Relaxed surfaces of Cu3As (P63cm)

Miller indices refer to the conventional cell with roughly a = 7.1 Å, c = 7.3 Å. A slab's termination, or an adsorbate's site, needn't be the most stable one. Unless it was free, the lattice is the bulk crystal's, which may come from another functional.

A (11-21) slab (24 As and 72 Cu atoms), relaxed in r2SCAN with the first 35 atoms held:
96
Lattice="10.2527 0 0 3.0004 9.8038 0 0 0 26.6082" pbc="T T F"
As 11.173 5.699 11.136
As 8.72 9.016 11.136
As 3.302 2.442 11.183
As 7.646 3.091 11.697
As 5.193 6.407 11.697
As 13.064 9.664 11.651
Cu 3.494 0.056 11.845
Cu 1.076 3.324 11.845
Cu 5.239 3.876 11.814
Cu 7.657 0.152 12.389
Cu 2.386 7.277 12.389
Cu 9.269 4.785 12.536
Cu 10.018 7.411 12.495
Cu 7.288 7.463 12.536
Cu 1.434 1.061 13.111
Cu 9.271 2.057 13.172
Cu 4.68 8.263 13.172
Cu 6.202 2.06 13.436
Cu 3.785 5.328 13.436
Cu 6.854 5.07 13.493
Cu 3.501 2.59 13.596
Cu 11.337 5.603 13.916
Cu 8.676 9.201 13.916
Cu 12.727 9.415 14.086
As 11.137 3.22 14.319
As 6.338 9.707 14.319
As 8.72 6.45 14.366
As 5.229 3.868 14.834
As 7.61 0.611 14.881
As 2.811 7.099 14.881
Cu 8.911 4.064 15.028
Cu 6.494 7.332 15.028
Cu 10.657 7.884 14.998
Cu 4.803 1.481 15.572
Cu 2.822 4.159 15.572
As 6.379 2.137 7.254
As 3.911 5.474 7.254
Cu 8.436 3.769 7.628
Cu 6.073 6.963 7.628
Cu 8.609 1.358 7.774
Cu 6.092 4.506 7.77
Cu 3.818 7.834 7.774
As 11.834 8.754 7.84
As 8.168 6.042 8.171
As 10.554 2.82 8.28
Cu 10.054 7.437 8.34
As 5.785 9.267 8.28
Cu 4.74 0.922 8.434
Cu 2.506 1.854 8.446
Cu 2.269 4.262 8.434
Cu 0.469 0.347 8.467
Cu 6.981 0.231 9.201
Cu 4.506 3.333 9.238
Cu 2.264 6.608 9.201
Cu 7.083 2.804 9.442
Cu 4.754 5.953 9.442
Cu 9.458 4.237 9.958
Cu 6.819 7.804 9.958
Cu 9.323 1.778 10.304
Cu 4.429 8.395 10.304
Cu 7.037 5.205 10.419
Cu 9.003 6.66 10.397
Cu 11.261 8.33 10.432
Cu 1.487 1.1 10.565
Cu 5.55 1.55 10.915
Cu 3.106 4.854 10.915
Cu 2.107 1.558 15.617
Cu 9.759 1.635 15.629
Cu 4.42 8.853 15.629
Cu 7.063 2.668 15.905
Cu 4.618 5.973 15.905
Cu 6.983 5.166 16.324
Cu 11.705 6.063 16.562
Cu 9.087 6.722 16.641
Cu 12.279 9.083 16.569
Cu 9.223 9.418 16.562
Cu 10.881 3.139 17.244
Cu 6.186 9.486 17.244
Cu 0.898 0.664 17.542
As 8.538 3.798 17.668
As 6.131 7.053 17.668
Cu 2.956 2.187 17.779
Cu 10.661 7.887 17.917
Cu 8.894 1.464 17.998
Cu 4.002 8.076 17.998
As 4.936 0.97 18.262
Cu 6.685 2.47 18.324
As 2.372 4.436 18.262
Cu 4.318 5.67 18.324
Cu 10.386 5.327 18.563
Cu 8.133 8.373 18.563
Cu 7.978 5.902 18.717
Cu 7.107 0.091 19.045
Cu 2.167 6.769 19.045
As 12.507 9.252 19.143
As 9.6 7.102 19.987

A (11-21) slab (24 As and 72 Cu atoms), relaxed in r2SCAN with the first 36 atoms held:
96
Lattice="10.2527 0 0 3.0004 9.8038 0 0 0 26.298" pbc="T T F"
Cu 11.093 3.405 11.059
Cu 6.502 9.611 11.059
Cu 4.892 3.618 11.229
As 0.884 0.654 11.508
As 8.755 3.911 11.461
As 6.302 7.227 11.461
As 5.229 1.302 12.023
As 2.776 4.619 12.023
As 10.646 7.876 11.976
Cu 2.822 2.088 12.14
Cu 8.911 1.536 12.17
Cu 4.077 8.072 12.17
Cu 10.221 5.489 12.714
Cu 8.24 8.167 12.714
Cu 7.6 5.622 12.82
Cu 6.852 2.997 12.862
Cu 4.871 5.675 12.862
Cu 12.27 9.076 13.436
Cu 6.854 0.268 13.497
Cu 2.262 6.475 13.497
Cu 3.785 0.272 13.762
Cu 4.436 3.282 13.818
Cu 1.368 3.54 13.762
Cu 1.084 0.802 13.921
Cu 8.919 3.815 14.242
Cu 6.258 7.412 14.242
Cu 10.309 7.626 14.412
As 8.72 1.431 14.644
As 3.92 7.919 14.644
As 6.302 4.662 14.691
As 2.811 2.08 15.159
As 10.646 5.31 15.206
As 8.193 8.626 15.206
Cu 8.24 6.095 15.323
Cu 6.494 2.276 15.353
Cu 4.077 5.544 15.353
Cu 9.22 1.918 7.523
Cu 4.533 8.255 7.523
Cu 1.204 0.89 7.704
Cu 3.239 2.396 7.801
Cu 6.984 2.705 7.911
As 11.181 3.274 7.882
Cu 6.906 5.109 7.876
Cu 4.63 5.887 7.911
As 6.403 9.733 7.882
As 8.787 6.5 7.955
Cu 12.577 9.304 8.216
As 7.403 0.448 8.347
As 2.595 6.948 8.347
As 5.021 3.714 8.666
Cu 10.875 5.496 8.671
Cu 8.438 8.791 8.671
Cu 8.878 4.026 8.953
Cu 6.448 7.311 8.953
Cu 10.659 7.885 9.162
Cu 4.917 1.338 9.495
Cu 2.718 4.31 9.495
Cu 9.772 1.642 9.787
Cu 2.231 1.65 9.805
Cu 4.43 8.864 9.787
Cu 7.232 2.367 10.327
Cu 4.38 6.223 10.327
Cu 6.788 5.022 10.356
Cu 8.866 6.559 10.451
Cu 12.186 6.493 10.707
Cu 12.29 9.092 10.743
Cu 9.775 9.753 10.707
Cu 12.155 7.205 15.913
Cu 10.447 9.514 15.913
Cu 12.982 9.603 15.948
Cu 10.506 2.349 16.154
Cu 5.321 9.358 16.154
Cu 4.616 0.841 16.337
Cu 2.155 4.168 16.337
Cu 4.565 3.377 16.662
Cu 6.819 5.044 16.934
Cu 9.732 7.199 17.109
Cu 9.927 4.656 17.402
Cu 7.357 8.13 17.402
Cu 8.47 1.337 17.474
Cu 2.3 1.701 17.536
Cu 3.757 7.708 17.474
As 6.166 2.048 18.12
As 3.763 5.297 18.12
Cu 11.825 6.246 18.138
Cu 9.433 9.48 18.138
As 11.638 8.609 18.187
Cu 0.372 0.276 18.251
Cu 8.059 3.552 18.548
Cu 5.755 6.666 18.548
Cu 4.301 0.695 18.739
As 10.28 2.583 18.745
Cu 1.923 3.91 18.739
As 8.11 6 18.726
As 5.478 9.074 18.745
Cu 5.705 4.22 18.9

A (10-11) slab (18 As and 54 Cu atoms), relaxed in r2SCAN with the first 28 atoms held:
72
Lattice="7.0406 0 0 3.5203 9.6294 0 0 0 28.4712" pbc="T T F"
Cu 7.041 1.456 11.394
Cu 4.812 8.682 11.789
Cu 8.638 5.305 11.917
As 4.711 2.104 11.963
As 5.902 6.294 12.726
Cu 2.229 2.964 12.893
Cu 3.52 0.169 12.967
Cu 9.599 9.244 12.988
Cu 3.52 6.805 13.145
Cu 4.482 4.25 13.206
As 1.191 0.855 13.489
Cu 7.978 7.265 13.521
Cu 7.041 4.34 13.754
Cu 5.749 1.937 14.149
As 2.33 4.988 14.322
Cu 5.444 8.189 14.277
As 8.179 9.178 15.086
Cu 0.962 2.499 15.347
Cu 3.52 3.053 15.327
Cu 4.812 5.849 15.252
Cu 7.041 0.06 15.504
Cu 9.599 7.135 15.566
As 5.85 3.739 15.849
Cu 2.583 0.52 15.88
Cu 7.041 7.225 16.114
Cu 8.332 4.821 16.509
Cu 5.117 1.444 16.636
As 4.711 7.872 16.682
Cu 4.868 2.85 7.558
As 5.774 0.649 7.716
As 4.512 5.004 8.359
Cu 3.51 1.082 8.545
Cu 2.564 3.463 8.475
Cu 6.927 4.088 8.46
Cu 6.386 6.514 8.59
Cu 8.136 8.268 8.644
Cu 0.83 1.611 8.71
As 5.68 8.9 9.213
Cu 8.608 5.812 9.392
Cu 10.375 9.133 9.582
Cu 5.54 2.331 9.74
Cu 4.374 6.624 10.211
As 8.21 3.442 10.445
Cu 4.68 0.052 10.695
Cu 3.711 4.067 10.674
Cu 6.12 4.857 10.727
Cu 2.469 1.252 10.849
Cu 6.916 7.43 10.838
As 9.373 7.546 11.111
As 2.395 2.481 17.406
Cu 9.379 8.86 17.628
Cu 7.022 2.744 17.773
Cu 6.157 5.382 17.817
Cu 3.641 5.892 17.832
Cu 1.072 0.398 17.981
Cu 4.543 3.4 18.147
As 8.354 6.698 18.139
Cu 6.163 7.966 18.602
Cu 3.452 0.862 18.848
Cu 1.642 4.302 18.921
As 5.812 1.106 19.278
As 4.745 5.074 19.964
Cu 8.153 8.438 20.019
Cu 6.388 3.343 20.147
Cu 3.572 8.927 20.069
Cu 1.314 1.815 20.16
Cu 7.154 5.877 20.214
Cu 2.602 6.34 20.31
Cu 3.366 3.205 20.405
Cu 5.029 7.202 20.69
As 5.943 9.348 20.758
As 8.364 4.028 21.37

A (10-10) slab (12 As and 36 Cu atoms), relaxed in r2SCAN with the first 16 atoms held:
48
Lattice="7.0406 0 0 0 7.453 0 0 0 26.3347" pbc="T T F"
Cu 2.559 0.663 12.596
Cu 4.482 4.39 12.596
Cu 0 1.079 12.963
As 4.711 1.94 12.993
Cu 0 4.806 12.963
As 2.33 5.667 12.993
Cu 2.229 3.196 13.167
Cu 4.812 6.922 13.167
Cu 5.749 3.196 14.79
Cu 1.292 6.922 14.79
Cu 3.52 1.079 14.995
As 1.191 1.94 14.965
Cu 3.52 4.806 14.995
As 5.85 5.667 14.965
Cu 6.079 0.663 15.362
Cu 0.962 4.39 15.362
As 2.636 5.593 8.499
As 4.707 1.836 8.606
Cu 4.843 6.788 8.837
Cu 6.843 3.101 8.867
Cu 2.348 3.191 8.851
Cu 6.981 0.628 9.013
Cu 0.303 5.548 8.966
Cu 2.58 0.53 9.27
Cu 4.655 4.263 9.298
As 1.172 1.922 10.749
Cu 5.25 0.671 10.927
Cu 3.572 2.551 10.919
Cu 1.611 4.378 10.928
As 5.9 5.676 10.906
Cu 3.442 6.163 10.877
Cu 0.969 6.887 11.057
Cu 6.123 3.105 11.24
Cu 4.41 6.878 16.723
Cu 1.749 0.614 16.915
Cu 7.014 6.202 16.985
As 4.672 2.005 17.068
Cu 7.024 2.511 17.062
As 2.404 5.53 17.129
Cu 5.272 4.413 17.345
Cu 2.517 3.065 17.372
Cu 6.022 0.528 18.473
Cu 0.766 4.286 18.623
Cu 3.329 0.962 18.764
Cu 3.855 6.023 18.957
Cu 1.26 6.855 19.048
As 1.13 1.863 19.183
As 6.107 5.707 19.402

A (10-12) slab (24 As and 72 Cu atoms), relaxed in r2SCAN with the first 38 atoms held:
96
Lattice="7.0406 0 0 0 14.2919 0 0 0 26.8587" pbc="T T F"
As 2.381 6.842 11.192
As 1.139 13.988 11.192
Cu 3.52 4.659 11.517
Cu 0 11.805 11.517
Cu 3.52 0.041 11.756
Cu 0 7.187 11.756
Cu 6.104 0.35 12.263
As 5.85 5.082 12.267
Cu 4.457 7.496 12.263
As 4.711 12.228 12.267
Cu 4.482 2.394 12.413
Cu 6.079 9.54 12.413
Cu 0 2.924 12.577
Cu 3.52 10.07 12.577
Cu 1.597 0.973 13.281
As 2.33 3.399 13.296
Cu 1.923 8.119 13.281
As 1.191 10.545 13.296
Cu 1.292 5.587 13.429
Cu 2.229 12.733 13.429
Cu 6.079 6.698 14.15
Cu 4.482 13.844 14.15
Cu 4.812 4.203 14.276
Cu 5.749 11.349 14.276
As 5.902 1.639 14.371
As 4.659 8.785 14.371
Cu 3.52 6.602 14.697
Cu 0 13.748 14.697
Cu 3.52 1.984 14.935
Cu 0 9.13 14.935
Cu 0.937 2.294 15.442
As 1.191 7.025 15.447
Cu 2.583 9.44 15.442
As 2.33 14.171 15.447
Cu 2.559 4.338 15.593
Cu 0.962 11.484 15.593
Cu 0 4.868 15.757
Cu 3.52 12.014 15.757
As 1.188 1.754 7.173
As 5.69 12.275 7.832
Cu 6.901 0.058 8.009
Cu 5.89 2.432 7.984
As 4.691 4.595 7.966
Cu 4.433 0.236 8.069
Cu 4.66 10.053 8.183
Cu 3.257 2.599 8.289
As 5.774 7.933 8.59
Cu 3.434 12.38 8.718
Cu 6.835 5.574 8.819
Cu 0.956 3.395 8.881
As 2.251 10.278 8.901
Cu 2.113 0.451 9.075
Cu 0.848 12.359 9.111
Cu 2.677 5.055 9.207
Cu 6.892 10.01 9.32
Cu 0.93 7.672 9.461
As 4.595 1.517 10.125
Cu 4.789 6.273 10.071
Cu 3.774 8.641 10.119
Cu 5.517 13.353 10.094
Cu 0 1.599 10.222
Cu 5.677 3.784 10.176
Cu 4.874 10.842 10.414
Cu 2.318 2.468 10.865
Cu 0.936 4.692 10.954
Cu 2.516 11.784 10.967
Cu 1.404 9.419 11.138
Cu 5.346 2.907 16.542
As 4.754 5.349 16.474
Cu 5.102 10.026 16.532
As 5.825 12.478 16.461
Cu 5.825 7.57 16.644
Cu 4.906 0.442 16.7
Cu 2.677 1.544 17.171
Cu 2.55 6.339 17.293
Cu 0.898 13.655 17.296
As 1.16 3.581 17.534
Cu 1.067 8.548 17.565
As 2.349 10.648 17.555
Cu 3.57 8.629 18.025
Cu 0.001 1.591 18.078
Cu 6.962 11.03 18.072
Cu 3.625 4.024 18.261
Cu 4.353 11.869 18.363
Cu 6.149 4.527 18.476
As 5.87 8.91 18.721
As 4.73 1.879 18.822
Cu 4.548 6.447 18.824
Cu 5.953 13.708 18.846
Cu 7.019 6.808 18.958
Cu 3.458 14.166 18.96
Cu 1.943 12.323 19.093
Cu 1.603 5.037 19.284
Cu 2.212 2.187 19.398
As 2.314 7.23 19.616
As 1.072 0.083 19.78
